Relaxed structures from a DFT study of the fcc Ir(111) / Rh2Si-terminated MnP-type RhSi(101) junction

They can include metastable forms and reference structures, such as a clean host or a free molecule. Learned potentials proposed many of the starting structures, and made any amorphous part.

One of the parted halves (36 Rh and 36 Si atoms), relaxed in r2SCAN with the first 36 atoms held:
72
Lattice="8.304 0 0 0 9.3438 0 0 0 36" pbc="T T F"
Si 7.304 0.708 23.33
Si 7.304 3.823 23.33
Si 7.304 6.938 23.33
Si 3.705 0.708 23.813
Si 3.705 3.823 23.813
Si 3.705 6.938 23.813
Rh 5.507 2.266 24.047
Rh 5.507 5.38 24.047
Rh 5.507 8.495 24.047
Rh 1.328 0.708 24.068
Rh 1.328 3.823 24.068
Rh 1.328 6.938 24.068
Rh 3.262 2.266 25.746
Rh 3.262 5.38 25.746
Rh 3.262 8.495 25.746
Rh 7.386 0.708 25.766
Rh 7.386 3.823 25.766
Rh 7.386 6.938 25.766
Si 0.885 2.266 26
Si 0.885 5.38 26
Si 0.885 8.495 26
Si 5.59 2.266 26.484
Si 5.59 5.38 26.484
Si 5.59 8.495 26.484
Si 3.718 0.708 27.531
Si 3.718 3.823 27.531
Si 3.718 6.938 27.531
Si 0.119 0.708 28.014
Si 0.119 3.823 28.014
Si 0.119 6.938 28.014
Rh 1.922 2.266 28.248
Rh 1.922 5.38 28.248
Rh 1.922 8.495 28.248
Rh 6.046 0.708 28.269
Rh 6.046 3.823 28.269
Rh 6.046 6.938 28.269
Rh 2.198 2.267 17.437
Rh 2.198 5.38 17.436
Rh 2.198 8.496 17.437
Rh 6.316 0.707 17.451
Rh 6.315 3.82 17.45
Rh 6.317 6.938 17.451
Si 8.111 2.263 17.605
Si 8.11 5.378 17.603
Si 8.112 8.494 17.604
Si 4.521 2.265 18.047
Si 4.521 5.38 18.045
Si 4.521 8.495 18.045
Si 2.609 0.709 19.106
Si 2.609 3.824 19.107
Si 2.609 6.938 19.106
Si 7.308 0.707 19.62
Si 7.307 3.822 19.619
Si 7.307 6.937 19.619
Rh 4.921 0.709 19.889
Rh 0.793 2.266 19.862
Rh 4.92 3.824 19.889
Rh 0.794 5.379 19.86
Rh 4.92 6.939 19.888
Rh 0.794 8.492 19.861
Rh 2.666 0.708 21.562
Rh 6.852 2.267 21.555
Rh 2.666 3.824 21.562
Rh 6.852 5.38 21.554
Rh 2.666 6.938 21.561
Rh 6.852 8.495 21.554
Si 4.469 2.267 21.801
Si 4.469 5.381 21.801
Si 4.469 8.495 21.801
Si 0.877 2.266 22.291
Si 0.877 5.381 22.29
Si 0.877 8.494 22.291
